Relaxed point defects in InSc3S6 (C2/c)

Each is one defect in a periodic cell, named by the atoms that it adds and removes. Nearby atoms may have rearranged, and its site needn't be the most stable one. Unless it was free, the lattice is the bulk crystal's, which may come from another functional.

One S vacancy (In6S35Sc18), relaxed in r2SCAN:
59
Lattice="-0.0002 0 10.4163 -11.1886 0 -15.6206 0.0006 -11.2118 -26.0406" pbc="T T T"
In -8.397 -10.212 -35.166
S -8.427 -10.205 -32.599
Sc -10.26 -8.354 -32.509
In -4.61 -10.197 -29.969
S -10.157 -8.15 -29.973
Sc -10.095 -8.347 -27.45
S -4.692 -10.216 -27.404
S -8.327 -10.195 -27.32
Sc -6.468 -8.345 -27.347
S -10.218 -8.364 -24.786
S -6.54 -8.354 -24.757
S -10.18 -4.647 -24.813
Sc -8.389 -6.54 -24.744
In -0.831 -10.159 -24.194
Sc -6.537 -8.471 -22.156
Sc -2.858 -8.193 -22.227
S -8.299 -6.633 -22.212
S -4.499 -10.171 -22.135
S -2.778 -8.358 -19.583
S -6.467 -4.648 -19.603
S -6.466 -8.363 -19.543
Sc -4.636 -6.546 -19.53
S -10.315 -4.571 -19.483
S -4.557 -6.653 -16.994
Sc -2.732 -8.496 -16.879
S -8.376 -6.564 -16.888
Sc -10.238 -4.675 -16.935
S -8.427 -2.876 -16.942
S -0.829 -10.178 -16.555
Sc -0.896 -6.495 -14.35
S -2.704 -4.59 -14.394
S -2.781 -8.202 -14.315
S -6.585 -4.638 -14.268
Sc -8.387 -2.798 -14.336
S -10.281 -1.118 -14.328
S -0.812 -6.668 -11.786
S -4.744 -6.602 -11.67
Sc -6.556 -4.702 -11.726
S -8.362 -2.889 -11.715
S -4.679 -2.924 -11.744
Sc -4.657 -2.827 -9.152
S -6.573 -1.038 -9.188
S -2.857 -4.655 -9.067
Sc -8.379 -2.889 -9.111
S -10.199 -1.006 -9.03
In -3.005 -1.169 -6.583
S -0.979 -6.622 -6.483
Sc -2.779 -4.741 -6.523
S -4.728 -3.024 -6.517
S -0.994 -2.872 -6.532
In -10.309 -0.979 -6.456
S -2.853 -1.015 -4.056
Sc -4.664 -2.932 -3.911
Sc -0.915 -2.764 -3.927
S -6.436 -1.044 -3.874
S -0.915 -2.902 -1.308
In -6.504 -1.028 -1.324
Sc -0.926 -2.912 1.287
S -2.772 -1.094 1.338
